Relaxed structures from a DFT study of these cases, among others:
- the reaction Al(NMe2)* + F* + HNMe2(g) → Al(NMe2)2* + HF(g) at a top Al atom (originally bonded to 3 O and 3 F) on fluorinated α-Al2O3(0001), with 15.3 F per nm²
- the reaction Al(NMe2)2* + F* → Al vacancy + AlF(NMe2)2(g) at a top Al atom (originally bonded to 3 O and 3 F) on fluorinated α-Al2O3(0001), with 15.3 F per nm²
- the reaction Al* + 3 F* → Al vacancy + AlF3(g) at a top Al atom (originally bonded to 3 O and 3 F) on fluorinated α-Al2O3(0001), with 15.3 F per nm²
- the reaction Al* + 3 F* + 2 HNMe2(g) → Al vacancy + AlF(NMe2)2(g) + 2 HF(g) at a top Al atom (originally bonded to 3 O and 3 F) on fluorinated α-Al2O3(0001), with 15.3 F per nm²
- gaseous AlF(NMe2)2
- the reaction Al(NMe2)* + F* + Ga(NMe2)3(g) → Al(NMe2)2* + GaF(NMe2)2(g) at a top Al atom (originally bonded to 3 O and 3 F) on fluorinated α-Al2O3(0001), with 15.3 F per nm²
- the reaction Al* + 3 F* + 2 Ga(NMe2)3(g) → Al vacancy + AlF(NMe2)2(g) + 2 GaF(NMe2)2(g) at a top Al atom (originally bonded to 3 O and 3 F) on fluorinated α-Al2O3(0001), with 15.3 F per nm²
- a top Al atom (originally bonded to 3 O and 3 F) carrying 1 NMe2 (the surface has 1 F fewer) on fluorinated α-Al2O3(0001), with 15.3 F per nm²

They can include metastable forms and reference structures, such as a clean host or a free molecule. Learned potentials proposed many of the starting structures, and made any amorphous part.

A slab (42 Al, 4 C, 40 F, 12 H, 2 N and 42 O atoms), relaxed in r2SCAN+rVV10 with the first 28 atoms held:
142
Lattice="12.5758 0 0 -6.2879 10.891 0 0 0 25" pbc="T T F"
F 10.91 0.639 6
F 1.387 1.123 6.001
F 3.873 1.349 6.001
F 6.419 2.195 6.001
F 9.472 2.679 6
F -0.618 2.905 6
F 1.928 3.751 6
F 4.981 4.235 6
F 7.466 4.461 6
F -2.563 5.307 6
F 0.489 5.791 6
F 2.975 6.017 6
F 5.521 6.863 6
F -4.002 7.347 6
F -1.516 7.573 6
F 1.03 8.419 6.001
F 4.082 8.903 6
F 6.568 9.129 6
F -3.462 9.975 6
F -0.409 10.459 6
F 2.077 10.684 6
Al 5.391 1.038 6.824
Al 0.899 2.593 6.824
Al 8.984 4.149 6.824
Al 4.492 5.705 6.824
Al 0.001 7.261 6.824
Al -4.491 8.817 6.824
Al 3.594 10.373 6.824
Al 6.292 3.632 7.15
Al 1.794 5.192 7.144
Al -2.694 6.738 7.143
Al 0.904 9.858 7.148
Al 2.667 0.507 7.165
Al 10.796 2.055 7.165
Al 5.397 8.325 7.165
O 9.571 0.93 8.031
O 2.307 2.131 8.047
O 6.987 7.825 8.036
O 4.266 0.086 8.098
O 6.761 0.559 8.066
O -0.195 1.64 8.084
O 5.102 2.476 8.09
O 7.859 3.19 8.067
O 10.368 3.664 8.066
O 0.639 4.049 8.07
O 3.378 4.759 8.068
O 5.877 5.219 8.069
O 8.709 5.583 8.061
O -1.101 6.296 8.062
O 1.397 6.781 8.072
O 4.218 7.147 8.077
O -3.09 8.322 8.056
O -0.27 8.7 8.061
O 2.473 9.411 8.065
O 4.978 9.895 8.083
O -4.762 10.249 8.085
Al 3.578 3.133 8.821
Al 8.078 1.551 8.864
Al -0.894 4.66 8.866
Al 7.194 6.219 8.869
Al 2.703 7.797 8.88
Al -1.791 9.319 8.857
Al 6.285 10.89 9.134
Al 0.896 2.575 9.411
Al 8.987 4.146 9.413
Al 4.514 5.742 9.421
Al 0.019 7.254 9.419
Al -4.51 8.791 9.385
Al 3.608 10.39 9.407
Al 5.363 1.03 9.452
O 8.346 0.111 10.23
O 11.115 0.52 10.182
O 1.173 1.02 10.22
O 9.168 2.517 10.228
O -0.617 3.246 10.226
O 4.739 4.089 10.227
O 7.474 4.776 10.245
O -2.283 5.157 10.222
O 5.817 6.716 10.249
O 8.317 7.165 10.226
O -1.5 7.88 10.233
O 1.328 8.248 10.25
O 6.62 9.391 10.209
O -0.671 10.278 10.225
O 6.669 2.034 10.263
O 2.213 3.597 10.283
O 0.223 5.636 10.256
O 2.996 6.322 10.273
O 3.82 8.755 10.251
O -3.189 9.752 10.252
O 3.809 1.657 10.373
Al 2.556 0.363 11.083
Al 10.791 2.03 11.063
Al -2.69 6.735 11.138
Al 5.462 8.408 11.129
Al 0.924 9.846 11.149
Al 6.333 3.634 11.163
Al 1.782 5.206 11.171
Al 3.673 3.193 11.373
Al -1.753 9.32 11.442
Al 8.098 1.542 11.464
Al -0.924 4.656 11.456
Al 7.189 6.242 11.459
Al 2.752 7.787 11.478
F -2.205 10.828 12.222
F 7.071 0.389 12.316
F 9.615 1.233 12.3
F -0.508 1.678 12.325
F 5.075 2.825 12.342
F 7.595 3 12.329
F -1.994 3.528 12.255
F 0.592 4.366 12.331
F 6.175 5.069 12.312
F 8.701 5.927 12.312
F -1.389 6.127 12.305
F 1.73 6.621 12.342
F 4.274 7.53 12.316
F 6.74 7.711 12.324
F -2.783 8.179 12.308
F -0.257 9.012 12.308
F 2.229 9.246 12.318
F 3.07 4.486 12.374
F 5.343 9.767 12.413
H 1.749 2.399 12.738
N 1.696 0.274 12.922
Al 12.38 0.223 13.174
C 2.111 1.618 13.42
H 3.197 1.657 13.566
H -4.434 9.166 13.633
C -4.149 10.167 13.949
H -3.073 10.194 14.102
H 1.654 1.857 14.389
N 11.792 0.373 14.834
H -1.046 2.461 14.774
H -4.636 10.399 14.901
H 5.529 9.186 15.18
C 11.334 1.611 15.431
H 10.252 1.591 15.621
C 5.213 10.114 15.665
H 4.135 10.024 15.867
H -0.745 1.807 16.393
H 5.724 10.171 16.637

A slab (42 Al, 4 C, 40 F, 12 H, 2 N and 42 O atoms), relaxed in r2SCAN+rVV10 with the first 28 atoms held:
142
Lattice="12.5758 0 0 -6.2879 10.891 0 0 0 25" pbc="T T F"
F 10.91 0.639 6
F 1.387 1.123 6.001
F 3.873 1.349 6.001
F 6.419 2.195 6.001
F 9.472 2.679 6
F -0.618 2.905 6
F 1.928 3.751 6
F 4.981 4.235 6
F 7.466 4.461 6
F -2.563 5.307 6
F 0.489 5.791 6
F 2.975 6.017 6
F 5.521 6.863 6
F -4.002 7.347 6
F -1.516 7.573 6
F 1.03 8.419 6.001
F 4.082 8.903 6
F 6.568 9.129 6
F -3.462 9.975 6
F -0.409 10.459 6
F 2.077 10.684 6
Al 5.391 1.038 6.824
Al 0.899 2.593 6.824
Al 8.984 4.149 6.824
Al 4.492 5.705 6.824
Al 0.001 7.261 6.824
Al -4.491 8.817 6.824
Al 3.594 10.373 6.824
Al 6.292 3.632 7.15
Al 1.794 5.192 7.144
Al -2.694 6.738 7.143
Al 0.903 9.858 7.148
Al 2.667 0.507 7.164
Al 10.796 2.055 7.165
Al 5.397 8.325 7.165
O 9.571 0.93 8.031
O 2.307 2.131 8.046
O 6.987 7.825 8.037
O 4.266 0.086 8.097
O 6.761 0.559 8.066
O -0.194 1.64 8.084
O 5.102 2.476 8.09
O 7.859 3.19 8.067
O 10.368 3.664 8.066
O 0.639 4.049 8.07
O 3.378 4.759 8.068
O 5.877 5.22 8.069
O 8.709 5.583 8.061
O -1.101 6.296 8.062
O 1.398 6.781 8.072
O 4.219 7.147 8.077
O -3.09 8.322 8.056
O -0.27 8.7 8.061
O 2.473 9.411 8.064
O 4.978 9.895 8.083
O -4.763 10.249 8.085
Al 3.578 3.133 8.821
Al 8.078 1.551 8.864
Al -0.894 4.659 8.866
Al 7.194 6.219 8.869
Al 2.703 7.797 8.88
Al -1.791 9.319 8.857
Al 12.572 -0.001 9.135
Al 0.896 2.575 9.41
Al 8.987 4.147 9.413
Al 4.514 5.742 9.42
Al 0.019 7.254 9.418
Al -4.51 8.792 9.385
Al 3.608 10.39 9.407
Al 5.363 1.03 9.452
O 8.346 0.111 10.23
O 11.115 0.521 10.182
O 1.173 1.021 10.221
O 9.168 2.517 10.228
O -0.617 3.246 10.226
O 4.74 4.09 10.227
O 7.474 4.776 10.245
O -2.283 5.157 10.222
O 5.817 6.717 10.249
O 8.317 7.165 10.226
O -1.5 7.881 10.233
O 1.328 8.248 10.249
O 6.62 9.39 10.209
O -0.671 10.278 10.225
O 6.669 2.034 10.264
O 2.213 3.598 10.282
O 0.223 5.636 10.256
O 2.996 6.322 10.272
O 3.82 8.756 10.252
O -3.189 9.752 10.251
O 3.81 1.657 10.373
Al 2.556 0.363 11.084
Al 10.791 2.03 11.064
Al -2.69 6.736 11.137
Al 5.462 8.409 11.129
Al 0.924 9.846 11.149
Al 6.334 3.634 11.164
Al 1.782 5.206 11.171
Al 3.673 3.193 11.372
Al -1.753 9.32 11.441
Al 8.098 1.542 11.464
Al -0.924 4.656 11.456
Al 7.188 6.242 11.459
Al 2.752 7.787 11.477
F -2.205 10.828 12.22
F 7.071 0.389 12.316
F 9.615 1.233 12.299
F -0.508 1.677 12.328
F 5.074 2.825 12.342
F 7.595 2.999 12.33
F -1.994 3.529 12.255
F 0.592 4.367 12.331
F 6.175 5.069 12.313
F 8.7 5.928 12.312
F -1.388 6.129 12.304
F 1.731 6.62 12.342
F 4.273 7.531 12.317
F 6.739 7.711 12.324
F -2.783 8.18 12.307
F -0.257 9.012 12.308
F 2.228 9.245 12.317
F 3.071 4.487 12.374
F 5.341 9.767 12.416
H 1.758 2.398 12.741
N 1.697 0.273 12.922
Al 12.38 0.222 13.176
C 2.111 1.615 13.425
H 3.197 1.651 13.58
H -4.431 9.162 13.627
C -4.148 10.163 13.946
H -3.072 10.192 14.101
H 1.649 1.854 14.391
N 11.799 0.368 14.839
H -0.944 2.464 14.809
H -4.637 10.389 14.898
H 5.441 9.18 15.154
C 11.441 1.619 15.474
H 10.374 1.647 15.735
C 5.214 10.114 15.673
H 4.151 10.082 15.951
H -0.569 1.786 16.403
H 5.794 10.126 16.609

A slab (42 Al, 4 C, 40 F, 12 H, 2 N and 42 O atoms), relaxed in r2SCAN+rVV10 with the first 28 atoms held:
142
Lattice="12.5758 0 0 -6.2879 10.891 0 0 0 25" pbc="T T F"
F 10.91 0.639 6
F 1.387 1.123 6.001
F 3.873 1.349 6.001
F 6.419 2.195 6.001
F 9.472 2.679 6
F -0.618 2.905 6
F 1.928 3.751 6
F 4.981 4.235 6
F 7.466 4.461 6
F -2.563 5.307 6
F 0.489 5.791 6
F 2.975 6.017 6
F 5.521 6.863 6
F -4.002 7.347 6
F -1.516 7.573 6
F 1.03 8.419 6.001
F 4.082 8.903 6
F 6.568 9.129 6
F -3.462 9.975 6
F -0.409 10.459 6
F 2.077 10.684 6
Al 5.391 1.038 6.824
Al 0.899 2.593 6.824
Al 8.984 4.149 6.824
Al 4.492 5.705 6.824
Al 0.001 7.261 6.824
Al -4.491 8.817 6.824
Al 3.594 10.373 6.824
Al 6.284 3.63 7.146
Al 1.801 5.181 7.147
Al -2.69 6.744 7.146
Al 0.895 9.857 7.144
Al 2.672 0.512 7.169
Al 10.801 2.056 7.162
Al 5.397 8.324 7.16
O 9.569 0.936 8.042
O 2.302 2.127 8.045
O 6.988 7.827 8.036
O 4.273 0.076 8.077
O 6.763 0.553 8.064
O -0.197 1.63 8.088
O 5.119 2.483 8.066
O 7.863 3.199 8.064
O 10.37 3.666 8.072
O 0.632 4.045 8.058
O 3.392 4.749 8.066
O 5.883 5.227 8.072
O 8.718 5.589 8.071
O -1.112 6.293 8.075
O 1.385 6.776 8.067
O 4.223 7.151 8.078
O -3.091 8.327 8.075
O -0.28 8.697 8.069
O 2.462 9.413 8.054
O 4.971 9.898 8.088
O -4.762 10.249 8.091
Al 8.055 1.559 8.86
Al 3.596 3.105 8.871
Al -0.879 4.652 8.866
Al 7.196 6.228 8.85
Al 2.685 7.788 8.859
Al -1.794 9.339 8.874
Al 0.016 0.001 9.139
Al 5.359 1.039 9.439
Al 0.935 2.557 9.412
Al 8.982 4.159 9.403
Al 4.499 5.708 9.419
Al -0.003 7.25 9.426
Al -4.484 8.821 9.408
Al 3.585 10.409 9.384
O 8.341 0.114 10.233
O 11.123 0.502 10.202
O 9.163 2.532 10.22
O -0.602 3.206 10.222
O 2.223 3.612 10.227
O 4.732 4.091 10.246
O 7.467 4.78 10.239
O 2.978 6.342 10.235
O 3.752 8.764 10.206
O 6.597 9.359 10.192
O -0.69 10.287 10.24
O 1.154 1.005 10.26
O 3.867 1.68 10.254
O 6.689 2.034 10.25
O -2.283 5.111 10.276
O 0.216 5.618 10.254
O 5.818 6.728 10.271
O 8.321 7.169 10.253
O -1.518 7.878 10.263
O 1.295 8.25 10.251
O -3.218 9.802 10.307
Al 5.342 8.401 10.949
Al 10.743 2.028 10.964
Al 1.819 5.179 11.147
Al 6.301 3.628 11.159
Al -2.669 6.72 11.169
Al 0.898 9.846 11.152
Al 2.53 0.485 11.266
Al 3.623 3.108 11.439
Al 7.215 6.215 11.431
Al 8.095 1.541 11.466
Al -0.871 4.613 11.468
Al 2.703 7.767 11.463
Al -1.804 9.348 11.46
F 4.274 7.462 12.228
F 7.084 0.393 12.329
H -0.096 1.088 12.345
F 9.66 1.23 12.259
F 2.609 2.01 12.34
F 5.131 2.829 12.324
F 7.625 3.018 12.311
F -1.733 3.307 12.32
F 0.651 4.333 12.313
F 3.137 4.58 12.297
F 6.197 5.103 12.327
F 8.701 5.912 12.329
F -1.391 6.057 12.344
F 1.698 6.611 12.323
F -0.292 9.039 12.319
F 2.219 9.229 12.314
F -2.279 10.821 12.295
F 6.875 7.751 12.43
F -2.799 8.17 12.351
F 5.287 9.603 12.362
N -4.856 10.741 13.097
C 0.391 0.916 13.302
Al 6.634 9.248 13.417
H 0.846 1.842 13.644
H 12.193 0.635 14.031
H 2.948 0.812 14.266
H -3.283 9.935 14.3
C -3.945 10.799 14.29
H 6.165 6.624 14.457
N 6.279 8.659 15.043
H -4.52 10.795 15.217
C 6.023 7.255 15.333
H 4.992 7.104 15.68
H 6.136 10.529 16.026
H 6.695 6.887 16.12
C 6.055 9.461 16.23
H 5.049 9.287 16.635
H 6.774 9.219 17.026

A slab (42 Al, 4 C, 40 F, 12 H, 2 N and 42 O atoms), relaxed in r2SCAN+rVV10 with the first 28 atoms held:
142
Lattice="12.5758 0 0 -6.2879 10.891 0 0 0 25" pbc="T T F"
F 10.91 0.639 6
F 1.387 1.123 6.001
F 3.873 1.349 6.001
F 6.419 2.195 6.001
F 9.472 2.679 6
F -0.618 2.905 6
F 1.928 3.751 6
F 4.981 4.235 6
F 7.466 4.461 6
F -2.563 5.307 6
F 0.489 5.791 6
F 2.975 6.017 6
F 5.521 6.863 6
F -4.002 7.347 6
F -1.516 7.573 6
F 1.03 8.419 6.001
F 4.082 8.903 6
F 6.568 9.129 6
F -3.462 9.975 6
F -0.409 10.459 6
F 2.077 10.684 6
Al 5.391 1.038 6.824
Al 0.899 2.593 6.824
Al 8.984 4.149 6.824
Al 4.492 5.705 6.824
Al 0.001 7.261 6.824
Al -4.491 8.817 6.824
Al 3.594 10.373 6.824
Al 6.289 3.637 7.146
Al 1.802 5.187 7.144
Al -2.7 6.743 7.148
Al 0.897 9.849 7.145
Al 2.672 0.51 7.161
Al 10.801 2.056 7.16
Al 5.396 8.321 7.17
O 9.578 0.934 8.047
O 2.315 2.133 8.043
O 6.981 7.832 8.047
O 4.28 0.077 8.07
O 6.769 0.548 8.07
O -0.196 1.633 8.087
O 5.13 2.484 8.061
O 7.871 3.19 8.072
O 10.369 3.66 8.08
O 0.634 4.048 8.055
O 3.388 4.755 8.061
O 5.882 5.223 8.07
O 8.709 5.584 8.076
O -1.116 6.295 8.073
O 1.382 6.78 8.065
O 4.215 7.151 8.07
O -3.1 8.32 8.061
O -0.286 8.703 8.072
O 2.466 9.412 8.064
O 4.97 9.9 8.092
O -4.771 10.251 8.087
Al 8.075 1.55 8.856
Al 3.614 3.132 8.858
Al -0.883 4.661 8.861
Al 7.18 6.228 8.888
Al 2.693 7.784 8.867
Al -1.817 9.328 8.869
Al -6.279 10.88 9.137
Al 5.404 1.036 9.406
Al 0.941 2.574 9.388
Al 8.965 4.162 9.414
Al 4.506 5.729 9.432
Al -0.014 7.254 9.426
Al -4.534 8.807 9.416
Al 3.6 10.372 9.406
O 8.344 0.109 10.243
O 11.123 0.511 10.211
O 1.167 1.009 10.225
O 3.909 1.69 10.213
O 6.7 2.038 10.245
O -0.583 3.223 10.204
O 2.226 3.607 10.228
O 4.718 4.087 10.245
O 0.203 5.622 10.249
O 2.967 6.336 10.234
O 8.302 7.171 10.248
O 1.285 8.254 10.24
O 3.789 8.752 10.248
O 6.577 9.394 10.237
O -3.203 9.807 10.223
O 9.175 2.515 10.26
O 7.461 4.779 10.252
O -2.292 5.102 10.28
O 5.796 6.722 10.259
O -1.531 7.875 10.264
O -0.719 10.307 10.269
Al 10.794 2.059 10.905
Al 2.688 0.573 10.976
Al 1.804 5.185 11.145
Al 0.866 9.836 11.148
Al 6.301 3.641 11.164
Al -2.71 6.709 11.175
Al 5.408 8.439 11.178
Al 2.706 7.765 11.45
Al 8.071 1.529 11.456
Al 3.607 3.123 11.459
Al -0.886 4.622 11.471
Al 7.147 6.27 11.482
Al -1.855 9.326 11.475
F 7.067 0.391 12.326
F 9.664 1.1 12.348
F 2.583 1.925 12.253
F 5.118 2.796 12.308
F 7.63 2.987 12.327
F -1.742 3.255 12.287
F 0.633 4.344 12.306
F 3.107 4.571 12.316
F 6.17 5.066 12.328
F 8.659 5.914 12.327
F 1.673 6.619 12.305
F 4.211 7.474 12.302
F 6.672 7.749 12.341
F -2.834 8.141 12.329
F -0.338 9.064 12.336
F 2.178 9.228 12.279
F -2.56 10.727 12.322
F -1.423 6.042 12.353
F 4.959 9.785 12.476
H 0.343 0.929 12.652
C 0.391 1.27 13.694
H 0.545 2.356 13.68
Al 4.207 10.79 13.711
H 1.296 0.826 14.138
N 11.774 0.894 14.401
H 3.195 8.193 14.671
H 1.493 8.677 14.745
N 2.888 10.272 14.763
H 7.243 0.224 14.996
H 8.579 1.382 15.066
C 2.504 8.921 15.104
C 8.279 0.364 15.339
C 11.769 1.386 15.763
H -0.804 2.485 15.798
H 2.51 8.77 16.192
H 0.08 1.041 16.313
H 10.888 1.03 16.297
H 8.272 0.313 16.438

A slab (42 Al, 4 C, 40 F, 12 H, 2 N and 42 O atoms), relaxed in r2SCAN+rVV10 with the first 28 atoms held:
142
Lattice="12.5758 0 0 -6.2879 10.891 0 0 0 25" pbc="T T F"
F 10.91 0.639 6
F 1.387 1.123 6.001
F 3.873 1.349 6.001
F 6.419 2.195 6.001
F 9.472 2.679 6
F -0.618 2.905 6
F 1.928 3.751 6
F 4.981 4.235 6
F 7.466 4.461 6
F -2.563 5.307 6
F 0.489 5.791 6
F 2.975 6.017 6
F 5.521 6.863 6
F -4.002 7.347 6
F -1.516 7.573 6
F 1.03 8.419 6.001
F 4.082 8.903 6
F 6.568 9.129 6
F -3.462 9.975 6
F -0.409 10.459 6
F 2.077 10.684 6
Al 5.391 1.038 6.824
Al 0.899 2.593 6.824
Al 8.984 4.149 6.824
Al 4.492 5.705 6.824
Al 0.001 7.261 6.824
Al -4.491 8.817 6.824
Al 3.594 10.373 6.824
Al 10.784 2.067 7.146
Al 6.286 3.634 7.15
Al 1.802 5.181 7.149
Al -2.693 6.733 7.146
Al 0.902 9.852 7.149
Al 2.683 0.518 7.165
Al 5.396 8.313 7.171
O 9.586 0.924 8.037
O 2.305 2.13 8.041
O 4.277 0.074 8.064
O 6.77 0.55 8.058
O -0.208 1.644 8.057
O 5.117 2.48 8.065
O 7.864 3.191 8.056
O 10.369 3.664 8.062
O 0.63 4.04 8.062
O 3.384 4.755 8.067
O 5.879 5.229 8.07
O 8.706 5.59 8.071
O -1.111 6.291 8.07
O 1.386 6.772 8.068
O 4.219 7.158 8.077
O 6.99 7.85 8.076
O -3.081 8.33 8.05
O -0.269 8.695 8.064
O 2.493 9.4 8.076
O 5.003 9.889 8.107
O -4.783 10.236 8.108
Al 8.076 1.55 8.848
Al 3.603 3.125 8.876
Al -0.891 4.65 8.867
Al 7.175 6.219 8.911
Al 2.694 7.764 8.875
Al -1.776 9.337 8.869
Al -0.012 0.087 9.026
Al 5.373 1.039 9.425
Al 0.936 2.573 9.413
Al 8.961 4.161 9.408
Al 4.514 5.728 9.45
Al 0.003 7.238 9.426
Al -4.425 8.771 9.36
Al 3.603 10.358 9.432
O 8.339 0.106 10.22
O 11.152 0.482 10.191
O 1.155 0.97 10.183
O 3.86 1.662 10.237
O 6.678 2.04 10.237
O 9.161 2.522 10.2
O -0.607 3.184 10.22
O 2.213 3.596 10.239
O 4.701 4.075 10.246
O 7.455 4.786 10.242
O 0.213 5.603 10.247
O 2.974 6.343 10.248
O 8.328 7.177 10.225
O 1.316 8.254 10.235
F 6.589 9.346 10.236
O -3.181 9.783 10.223
O -0.684 10.281 10.221
O -2.28 5.098 10.26
O 5.797 6.733 10.272
O -1.509 7.865 10.252
O 3.844 8.775 10.345
Al 10.734 2.007 10.968
Al 2.611 0.488 11.114
Al 0.892 9.849 11.144
Al 6.279 3.645 11.162
Al 1.806 5.171 11.158
Al -2.685 6.702 11.161
Al 8.048 1.551 11.44
Al 5.364 8.415 11.419
Al 3.581 3.07 11.472
Al -0.885 4.597 11.468
Al 7.162 6.27 11.502
Al 2.68 7.771 11.469
Al -1.797 9.332 11.458
F 9.588 1.218 12.219
F 7.049 0.393 12.304
H -0.221 0.834 12.288
F 2.525 1.907 12.305
F 5.099 2.787 12.313
F 7.601 3.013 12.302
F -1.758 3.286 12.308
F 0.634 4.317 12.309
F 3.105 4.548 12.317
F 6.161 5.057 12.323
F 8.71 5.874 12.291
F -1.394 6.046 12.332
F 1.654 6.607 12.307
F -2.802 8.157 12.322
F -0.286 9.016 12.3
F 2.175 9.232 12.323
F -4.575 10.31 12.321
F -2.246 10.823 12.258
F 4.152 7.446 12.385
O 6.771 7.742 12.371
N 5.495 9.823 13.072
C 11.986 0.396 13.219
Al 7.232 9.107 13.346
H 11.082 0.886 13.56
H 0.18 0.61 13.976
H 3.634 9.759 14.126
C 4.665 9.422 14.244
H 4.665 8.342 14.376
H -3.377 10.724 14.715
N -4.556 8.993 14.917
H 5.075 9.87 15.155
H 7.056 7.183 15.398
C -3.52 9.883 15.397
H -2.553 9.367 15.492
C 7.814 7.862 15.799
H -3.839 7.28 15.933
H -3.768 10.293 16.387
H 7.479 8.18 16.797

A slab (42 Al, 4 C, 40 F, 12 H, 2 N and 42 O atoms), relaxed in r2SCAN+rVV10 with the first 28 atoms held:
142
Lattice="12.5758 0 0 -6.2879 10.891 0 0 0 25" pbc="T T F"
F 10.91 0.639 6
F 1.387 1.123 6.001
F 3.873 1.349 6.001
F 6.419 2.195 6.001
F 9.472 2.679 6
F -0.618 2.905 6
F 1.928 3.751 6
F 4.981 4.235 6
F 7.466 4.461 6
F -2.563 5.307 6
F 0.489 5.791 6
F 2.975 6.017 6
F 5.521 6.863 6
F -4.002 7.347 6
F -1.516 7.573 6
F 1.03 8.419 6.001
F 4.082 8.903 6
F 6.568 9.129 6
F -3.462 9.975 6
F -0.409 10.459 6
F 2.077 10.684 6
Al 5.391 1.038 6.824
Al 0.899 2.593 6.824
Al 8.984 4.149 6.824
Al 4.492 5.705 6.824
Al 0.001 7.261 6.824
Al -4.491 8.817 6.824
Al 3.594 10.373 6.824
Al 10.784 2.069 7.147
Al 6.284 3.63 7.15
Al 1.799 5.18 7.149
Al -2.689 6.734 7.144
Al 0.901 9.856 7.15
Al 2.683 0.517 7.168
Al 5.397 8.313 7.165
O 9.584 0.928 8.043
O 2.3 2.127 8.044
O 4.273 0.073 8.068
O 6.769 0.552 8.061
O -0.212 1.645 8.057
O 5.112 2.479 8.068
O 7.863 3.195 8.057
O 10.37 3.667 8.062
O 0.632 4.042 8.06
O 3.384 4.749 8.072
O 5.878 5.224 8.068
O 8.713 5.592 8.069
O -1.107 6.292 8.067
O 1.391 6.774 8.07
O 4.219 7.154 8.076
O 6.986 7.84 8.076
O -3.082 8.332 8.053
O -0.266 8.699 8.063
O 2.49 9.405 8.074
O 4.999 9.895 8.101
O -4.786 10.234 8.106
Al 8.066 1.557 8.859
Al 3.597 3.105 8.892
Al -0.886 4.652 8.868
Al 7.189 6.201 8.906
Al 2.695 7.773 8.877
Al -1.774 9.339 8.876
Al -0.015 0.091 9.028
Al 5.361 1.049 9.441
Al 0.939 2.572 9.42
Al 8.967 4.164 9.413
Al 4.487 5.685 9.418
Al 0.009 7.244 9.426
Al -4.42 8.778 9.358
Al 3.597 10.382 9.421
O 8.343 0.115 10.228
O 11.152 0.482 10.21
O 1.139 0.969 10.189
O 6.683 2.049 10.242
O 9.167 2.53 10.202
O -0.603 3.194 10.213
O 2.215 3.599 10.24
O 4.705 4.071 10.247
O 7.463 4.801 10.244
O 0.224 5.612 10.248
O 5.789 6.693 10.245
O 8.315 7.183 10.23
O -1.504 7.878 10.231
O 1.318 8.263 10.24
F 6.546 9.331 10.183
O -3.206 9.786 10.245
O -0.696 10.294 10.233
O 3.849 1.659 10.254
O -2.274 5.106 10.26
O 2.991 6.353 10.263
O 3.842 8.768 10.297
Al 10.741 2.02 10.971
Al 2.528 0.454 11.198
Al 6.287 3.666 11.167
Al 1.82 5.174 11.167
Al -2.666 6.711 11.153
Al 5.366 8.197 11.157
Al 0.885 9.869 11.152
Al 8.064 1.568 11.456
Al 3.581 3.052 11.484
Al -0.869 4.604 11.472
Al 7.189 6.33 11.546
Al 2.667 7.795 11.489
Al -1.808 9.348 11.464
F 9.617 1.252 12.229
F 7.052 0.415 12.309
F 2.507 1.916 12.323
F 5.112 2.81 12.32
F 7.61 3.04 12.302
F -1.73 3.292 12.31
F 0.649 4.326 12.308
F 3.119 4.548 12.313
F 6.172 5.108 12.322
F 8.716 5.907 12.304
F -1.382 6.051 12.326
F 1.672 6.613 12.321
O 6.695 7.891 12.311
F -2.773 8.137 12.285
F -0.29 9.035 12.3
F 2.176 9.263 12.316
F -2.318 10.801 12.294
F 4.173 7.583 12.384
F -4.741 10.324 12.381
H 5.051 10.442 12.6
Al 7.283 9.037 13.593
C 4.927 10.568 13.69
H 11.282 0.763 13.88
H 3.895 10.271 13.926
N 5.909 9.821 14.406
N -4.042 8.448 14.712
H 7.879 6.452 14.813
H -2.937 6.634 14.754
H -1.989 8.99 14.802
H -3.135 10.339 14.881
C -3.866 7.083 15.142
C -2.977 9.3 15.185
C 5.739 9.931 15.837
H 12.061 0.089 16.174
H -3.822 7.013 16.24
H 4.772 9.519 16.164
H -2.906 9.288 16.284
H 6.532 9.386 16.35

A molecule (1 Al, 4 C, 1 F, 12 H and 2 N atoms), relaxed in r2SCAN+rVV10:
20
pbc="F F F"
Al -0.704 -0.442 0.475
F -1.921 -1.205 1.294
N -1.174 0.863 -0.616
C -0.298 1.863 -1.186
C -2.553 1.052 -1.029
H -0.643 2.876 -0.938
H -0.255 1.795 -2.282
H 0.718 1.762 -0.802
H -2.922 2.046 -0.741
H -3.202 0.308 -0.565
H -2.662 0.967 -2.119
N 0.938 -1.01 0.776
C 1.255 -1.87 1.903
C 2.106 -0.726 -0.031
H 0.358 -2.096 2.481
H 1.984 -1.398 2.576
H 1.687 -2.822 1.567
H 2.584 -1.655 -0.372
H 2.863 -0.158 0.529
H 1.841 -0.151 -0.918

A molecule (2 Al, 8 C, 2 F, 24 H and 4 N atoms), relaxed in r2SCAN+rVV10:
40
pbc="F F F"
Al -0.355 -0.093 1.14
F -1.113 -1.583 1.16
N -0.352 0.76 2.705
C -0.982 0.175 3.873
C 0.223 2.049 3.01
H -1.412 -0.799 3.634
H -1.79 0.815 4.26
H -0.263 0.034 4.693
H 0.701 2.494 2.135
H -0.537 2.762 3.364
H 0.987 1.98 3.799
N -1.033 0.802 -0.445
C -2.386 0.368 -0.85
C -1.008 2.278 -0.358
H -2.438 -0.717 -0.892
H -2.639 0.771 -1.836
H -3.133 0.722 -0.132
H -1.69 2.63 0.423
H -1.303 2.724 -1.312
H -0.003 2.635 -0.13
Al 0.46 0.107 -1.49
F 1.289 1.395 -2.15
N 1.316 -0.382 0.193
C 2.391 0.564 0.561
C 1.835 -1.761 0.297
H 2.064 1.595 0.423
H 3.269 0.414 -0.074
H 2.685 0.427 1.607
H 1.052 -2.479 0.063
H 2.193 -1.96 1.312
H 2.668 -1.911 -0.397
N 0.092 -1.226 -2.61
C 0.483 -1.202 -4.004
C -0.612 -2.442 -2.27
H -0.389 -1.271 -4.672
H 1.146 -2.044 -4.255
H 1.013 -0.278 -4.241
H 0.006 -3.336 -2.45
H -1.529 -2.564 -2.868
H -0.905 -2.454 -1.217
